Relaxed surfaces of VTa2O6 (P42/mnm)

Miller indices refer to the conventional cell with roughly a = 4.8 Å, c = 9.2 Å. A slab's termination, or an adsorbate's site, needn't be the most stable one. Unless it was free, the lattice is the bulk crystal's, which may come from another functional.

A (110) slab with H added as an adsorbate (1 H, 72 O, 24 Ta and 12 V atoms, net moment 1 μB), relaxed in RPBE with the first 72 atoms held:
109
Lattice="9.1578 0 0 0 13.7293 0 0 0 24.5637" pbc="T T F"
O 4.579 3.431 6.284
O 4.579 10.296 6.284
O 1.495 3.431 6.362
O 7.663 3.431 6.362
O 1.495 10.296 6.362
O 7.663 10.296 6.362
O 0 1.249 7.44
O 2.958 1.338 7.368
O 6.199 1.338 7.368
O 2.957 5.521 7.373
O 6.2 5.521 7.373
O 0 5.615 7.439
O 0 8.114 7.44
O 2.958 8.203 7.368
O 6.199 8.203 7.368
O 2.957 12.385 7.373
O 6.2 12.385 7.373
O 0 12.48 7.439
V 0 3.429 7.491
Ta 3.024 3.429 7.456
Ta 6.133 3.429 7.456
V 0 10.294 7.491
Ta 3.024 10.293 7.456
Ta 6.133 10.293 7.456
V 4.579 6.86 7.567
V 4.579 13.725 7.567
Ta 1.573 6.863 7.79
Ta 7.585 6.863 7.79
Ta 1.573 13.728 7.79
Ta 7.585 13.728 7.79
O 4.579 3.428 8.875
O 4.579 10.292 8.875
O 1.607 3.428 8.981
O 7.55 3.428 8.981
O 1.607 10.293 8.981
O 7.55 10.293 8.981
O 4.579 0.002 9.501
O 4.579 6.866 9.501
O 1.57 0.001 9.633
O 7.588 0.001 9.633
O 1.57 6.865 9.633
O 7.588 6.865 9.633
V 0 -0.001 11.031
Ta 3.256 0 11.033
Ta 5.902 0 11.033
O 2.977 2.004 11.038
O 6.181 2.004 11.038
O 0 2.143 11.033
Ta 1.575 3.432 11.031
V 4.579 3.432 11.032
Ta 7.582 3.432 11.031
O 0 4.721 11.032
O 2.978 4.86 11.025
O 6.18 4.86 11.025
V 0 6.864 11.031
Ta 3.256 6.865 11.033
Ta 5.902 6.865 11.033
O 2.977 8.869 11.038
O 6.181 8.869 11.038
O 0 9.007 11.033
Ta 1.575 10.297 11.031
V 4.579 10.296 11.032
Ta 7.582 10.297 11.031
O 0 11.586 11.032
O 2.978 11.725 11.025
O 6.18 11.725 11.025
O 1.57 -0.001 12.431
O 7.588 -0.001 12.431
O 1.57 6.863 12.431
O 7.588 6.863 12.431
O 4.579 6.861 12.566
O 4.579 13.725 12.566
O 1.606 3.437 13.082
O 7.544 3.437 13.084
O 1.649 10.3 13.1
O 7.516 10.302 13.084
O 4.576 3.435 13.189
O 4.649 10.29 13.163
Ta 1.558 0.009 14.275
Ta 7.583 0.003 14.273
Ta 1.556 6.861 14.276
Ta 7.579 6.862 14.273
V 4.568 6.876 14.506
Ta 6.025 10.307 14.505
V 9.129 10.309 14.477
V 4.569 13.718 14.503
O 9.147 1.261 14.629
Ta 3.015 3.434 14.606
Ta 6.124 3.432 14.608
V 9.147 3.435 14.575
O 9.143 5.613 14.636
O 9.143 8.116 14.644
O 9.148 12.488 14.63
O 2.955 1.344 14.69
O 6.188 1.337 14.697
O 2.95 5.528 14.693
O 6.189 5.531 14.7
O 2.93 8.203 14.715
O 6.217 8.233 14.705
Ta 2.878 10.298 14.72
O 2.93 12.393 14.716
O 6.215 12.363 14.677
O 1.489 3.434 15.705
O 7.652 3.433 15.707
O 4.571 3.436 15.78
O 4.541 10.298 15.765
O 1.48 10.291 15.874
O 7.593 10.346 15.899
H 7.719 9.77 16.667

A (110) slab with H added as an adsorbate (1 H, 72 O, 24 Ta and 12 V atoms, net moment 0.2 μB), relaxed in RPBE with the first 72 atoms held:
109
Lattice="9.1578 0 0 0 13.7293 0 0 0 24.5637" pbc="T T F"
O 4.579 3.431 6.284
O 4.579 10.296 6.284
O 1.495 3.431 6.362
O 7.663 3.431 6.362
O 1.495 10.296 6.362
O 7.663 10.296 6.362
O 0 1.249 7.44
O 2.958 1.338 7.368
O 6.199 1.338 7.368
O 2.957 5.521 7.373
O 6.2 5.521 7.373
O 0 5.615 7.439
O 0 8.114 7.44
O 2.958 8.203 7.368
O 6.199 8.203 7.368
O 2.957 12.385 7.373
O 6.2 12.385 7.373
O 0 12.48 7.439
V 0 3.429 7.491
Ta 3.024 3.429 7.456
Ta 6.133 3.429 7.456
V 0 10.294 7.491
Ta 3.024 10.293 7.456
Ta 6.133 10.293 7.456
V 4.579 6.86 7.567
V 4.579 13.725 7.567
Ta 1.573 6.863 7.79
Ta 7.585 6.863 7.79
Ta 1.573 13.728 7.79
Ta 7.585 13.728 7.79
O 4.579 3.428 8.875
O 4.579 10.292 8.875
O 1.607 3.428 8.981
O 7.55 3.428 8.981
O 1.607 10.293 8.981
O 7.55 10.293 8.981
O 4.579 0.002 9.501
O 4.579 6.866 9.501
O 1.57 0.001 9.633
O 7.588 0.001 9.633
O 1.57 6.865 9.633
O 7.588 6.865 9.633
V 0 -0.001 11.031
Ta 3.256 0 11.033
Ta 5.902 0 11.033
O 2.977 2.004 11.038
O 6.181 2.004 11.038
O 0 2.143 11.033
Ta 1.575 3.432 11.031
V 4.579 3.432 11.032
Ta 7.582 3.432 11.031
O 0 4.721 11.032
O 2.978 4.86 11.025
O 6.18 4.86 11.025
V 0 6.864 11.031
Ta 3.256 6.865 11.033
Ta 5.902 6.865 11.033
O 2.977 8.869 11.038
O 6.181 8.869 11.038
O 0 9.007 11.033
Ta 1.575 10.297 11.031
V 4.579 10.296 11.032
Ta 7.582 10.297 11.031
O 0 11.586 11.032
O 2.978 11.725 11.025
O 6.18 11.725 11.025
O 1.57 -0.001 12.431
O 7.588 -0.001 12.431
O 1.57 6.863 12.431
O 7.588 6.863 12.431
O 4.579 6.861 12.566
O 4.579 13.725 12.566
O 1.616 3.408 13.059
O 7.561 3.427 13.063
O 1.615 10.329 13.059
O 7.56 10.309 13.062
O 4.602 3.423 13.155
O 4.601 10.314 13.155
Ta 1.579 0.002 14.277
Ta 7.589 0.004 14.28
Ta 7.682 6.868 14.269
Ta 1.671 6.867 14.448
V 4.604 0 14.497
V 0.024 3.443 14.55
O 9.14 5.577 14.505
V 4.627 6.866 14.486
O 9.142 8.16 14.504
O 0.017 1.254 14.622
Ta 3.05 3.424 14.585
Ta 6.159 3.476 14.601
O 3.047 5.49 14.612
O 3.048 8.245 14.61
V 0.024 10.293 14.553
Ta 3.051 10.31 14.584
Ta 6.159 10.258 14.599
O 0.017 12.485 14.629
O 2.977 1.333 14.685
O 6.221 1.346 14.685
O 6.214 5.533 14.692
O 6.212 8.203 14.691
O 2.975 12.401 14.688
O 6.224 12.389 14.686
O 1.516 3.445 15.668
O 7.689 3.437 15.683
O 1.515 10.29 15.667
O 7.689 10.296 15.682
O 4.599 3.415 15.756
O 4.599 10.321 15.755
H 1.406 6.867 16.256

A (110) slab (72 O, 24 Ta and 12 V atoms), relaxed in RPBE with the first 72 atoms held:
108
Lattice="9.1578 0 0 0 13.7293 0 0 0 24.5637" pbc="T T F"
O 4.579 3.431 6.284
O 4.579 10.296 6.284
O 1.495 3.431 6.362
O 7.663 3.431 6.362
O 1.495 10.296 6.362
O 7.663 10.296 6.362
O 0 1.249 7.44
O 2.958 1.338 7.368
O 6.199 1.338 7.368
O 2.957 5.521 7.373
O 6.2 5.521 7.373
O 0 5.615 7.439
O 0 8.114 7.44
O 2.958 8.203 7.368
O 6.199 8.203 7.368
O 2.957 12.385 7.373
O 6.2 12.385 7.373
O 0 12.48 7.439
V 0 3.429 7.491
Ta 3.024 3.429 7.456
Ta 6.133 3.429 7.456
V 0 10.294 7.491
Ta 3.024 10.293 7.456
Ta 6.133 10.293 7.456
V 4.579 6.86 7.567
V 4.579 13.725 7.567
Ta 1.573 6.863 7.79
Ta 7.585 6.863 7.79
Ta 1.573 13.728 7.79
Ta 7.585 13.728 7.79
O 4.579 3.428 8.875
O 4.579 10.292 8.875
O 1.607 3.428 8.981
O 7.55 3.428 8.981
O 1.607 10.293 8.981
O 7.55 10.293 8.981
O 4.579 0.002 9.501
O 4.579 6.866 9.501
O 1.57 0.001 9.633
O 7.588 0.001 9.633
O 1.57 6.865 9.633
O 7.588 6.865 9.633
V 0 -0.001 11.031
Ta 3.256 0 11.033
Ta 5.902 0 11.033
O 2.977 2.004 11.038
O 6.181 2.004 11.038
O 0 2.143 11.033
Ta 1.575 3.432 11.031
V 4.579 3.432 11.032
Ta 7.582 3.432 11.031
O 0 4.721 11.032
O 2.978 4.86 11.025
O 6.18 4.86 11.025
V 0 6.864 11.031
Ta 3.256 6.865 11.033
Ta 5.902 6.865 11.033
O 2.977 8.869 11.038
O 6.181 8.869 11.038
O 0 9.007 11.033
Ta 1.575 10.297 11.031
V 4.579 10.296 11.032
Ta 7.582 10.297 11.031
O 0 11.586 11.032
O 2.978 11.725 11.025
O 6.18 11.725 11.025
O 1.57 -0.001 12.431
O 7.588 -0.001 12.431
O 1.57 6.863 12.431
O 7.588 6.863 12.431
O 4.579 6.861 12.566
O 4.579 13.725 12.566
O 1.609 3.437 13.082
O 7.549 3.437 13.082
O 1.61 10.302 13.082
O 7.548 10.302 13.081
O 4.579 3.436 13.187
O 4.579 10.301 13.187
Ta 1.573 0.005 14.274
Ta 7.585 0.004 14.274
Ta 1.573 6.869 14.274
Ta 7.585 6.869 14.274
V 4.579 0 14.5
V 4.579 6.865 14.5
O 0 1.255 14.623
V -0.001 3.437 14.572
Ta 3.023 3.436 14.606
Ta 6.134 3.436 14.606
O 0 5.623 14.63
O 0.001 8.121 14.62
V 0 10.301 14.572
Ta 3.023 10.301 14.607
Ta 6.135 10.3 14.606
O 0.001 12.487 14.627
O 2.959 1.345 14.692
O 6.2 1.344 14.692
O 2.956 5.527 14.695
O 6.203 5.527 14.694
O 2.959 8.209 14.694
O 6.199 8.209 14.693
O 2.955 12.392 14.696
O 6.202 12.392 14.694
O 1.495 3.435 15.703
O 7.662 3.435 15.703
O 1.495 10.3 15.702
O 7.662 10.299 15.703
O 4.578 3.436 15.777
O 4.578 10.302 15.778
